Relaxed surfaces of Hf2Ta2C3 (C2/m)

Miller indices refer to the conventional cell with roughly a = 10.8 Å, b = 3.2 Å, c = 5.5 Å, beta = 103.4°. A slab's termination, or an adsorbate's site, needn't be the most stable one. Unless it was free, the lattice is the bulk crystal's, which may come from another functional.

A (31-1) slab (12 C, 8 Hf and 8 Ta atoms), relaxed in RPBE:
28
Lattice="6.4188 0 0 2.8318 6.3781 0 0 0 22.2588" pbc="T T F"
C 0.017 0.001 7.507
C 2.974 3.174 7.586
C 6.254 3.2 7.553
Hf 4.684 1.557 7.71
Ta 1.337 1.706 7.726
Hf 4.563 4.809 7.73
Ta 7.893 4.683 7.829
Ta 6.195 3.202 9.841
C 4.76 1.56 9.943
Hf 0.11 0.018 9.988
Hf 3.032 3.109 10.018
C 4.597 4.748 9.971
C 7.783 4.754 9.97
Ta 6.191 6.277 10.075
Hf 4.86 1.575 12.241
Ta 4.533 4.785 12.183
C 3.132 3.124 12.316
Hf 7.782 4.666 12.271
C 2.941 6.308 12.289
C 6.127 6.314 12.288
Ta 1.697 1.482 12.418
Ta 6.418 0.001 14.43
Ta 6.555 2.978 14.532
Hf 3.208 3.127 14.549
Hf 6.161 6.253 14.528
C 1.638 1.484 14.706
C 4.918 1.51 14.673
C 7.875 4.683 14.752

A (31-1) slab with F added as an adsorbate (12 C, 1 F, 8 Hf and 8 Ta atoms), relaxed in RPBE with the first 14 atoms held:
29
Lattice="6.4188 0 0 2.8318 6.3781 0 0 0 22.2588" pbc="T T F"
C 0.017 0.001 6.257
C 2.974 3.174 6.336
C 6.254 3.2 6.303
Hf 4.684 1.557 6.46
Ta 1.337 1.706 6.476
Hf 4.563 4.809 6.48
Ta 7.893 4.683 6.579
Ta 6.195 3.202 8.591
Hf 0.11 0.018 8.738
C 4.76 1.56 8.693
C 4.597 4.748 8.721
C 7.783 4.754 8.72
Hf 3.032 3.109 8.768
Ta 6.191 6.277 8.825
Ta 4.521 4.795 10.913
Hf 4.883 1.595 10.992
Hf 7.76 4.658 11.027
C 2.935 6.32 11.034
C 6.134 6.308 11.048
Ta 1.73 1.458 11.144
C 3.131 3.126 11.077
Ta 2.834 6.373 13.142
Hf 3.207 3.129 13.27
Hf 6.175 6.275 13.275
C 1.647 1.484 13.439
C 4.921 1.524 13.375
C 7.892 4.697 13.446
Ta 6.574 2.96 13.745
F 6.37 3.143 15.631

A (31-1) slab with F added as an adsorbate (12 C, 1 F, 8 Hf and 8 Ta atoms), relaxed in RPBE with the first 14 atoms held:
29
Lattice="6.4188 0 0 2.8318 6.3781 0 0 0 22.2588" pbc="T T F"
C 0.017 0.001 6.257
C 2.974 3.174 6.336
C 6.254 3.2 6.303
Hf 4.684 1.557 6.46
Ta 1.337 1.706 6.476
Hf 4.563 4.809 6.48
Ta 7.893 4.683 6.579
Ta 6.195 3.202 8.591
Hf 0.11 0.018 8.738
C 4.76 1.56 8.693
C 4.597 4.748 8.721
C 7.783 4.754 8.72
Hf 3.032 3.109 8.768
Ta 6.191 6.277 8.825
Ta 4.518 4.794 10.924
Hf 4.887 1.6 10.99
Hf 7.752 4.633 11.033
C 2.931 6.308 11.029
C 6.14 6.315 11.044
C 3.129 3.128 11.086
Ta 1.723 1.478 11.169
Ta 6.421 0.01 13.146
C 4.918 1.442 13.349
Hf 3.253 3.138 13.346
Hf 6.174 6.242 13.272
Ta 6.551 2.983 13.421
C 1.651 1.49 13.476
C 7.914 4.686 13.493
F 5.029 3.945 14.672

A (31-1) slab with F added as an adsorbate (12 C, 1 F, 8 Hf and 8 Ta atoms), relaxed in RPBE with the first 14 atoms held:
29
Lattice="6.4188 0 0 2.8318 6.3781 0 0 0 22.2588" pbc="T T F"
C 0.017 0.001 6.257
C 2.974 3.174 6.336
C 6.254 3.2 6.303
Hf 4.684 1.557 6.46
Ta 1.337 1.706 6.476
Hf 4.563 4.809 6.48
Ta 7.893 4.683 6.579
Ta 6.195 3.202 8.591
Hf 0.11 0.018 8.738
C 4.76 1.56 8.693
C 4.597 4.748 8.721
C 7.783 4.754 8.72
Hf 3.032 3.109 8.768
Ta 6.191 6.277 8.825
Ta 4.525 4.795 10.916
Hf 4.869 1.573 10.998
Hf 7.79 4.671 11.017
C 2.943 6.306 11.044
C 6.138 6.315 11.046
C 3.139 3.121 11.077
Ta 1.701 1.491 11.178
Ta 2.86 6.328 13.216
Ta 6.602 2.92 13.266
Hf 3.241 3.181 13.342
Hf 6.175 6.273 13.272
C 4.936 1.482 13.423
C 7.805 4.659 13.437
C 1.683 1.486 13.463
F 3.987 4.963 14.599
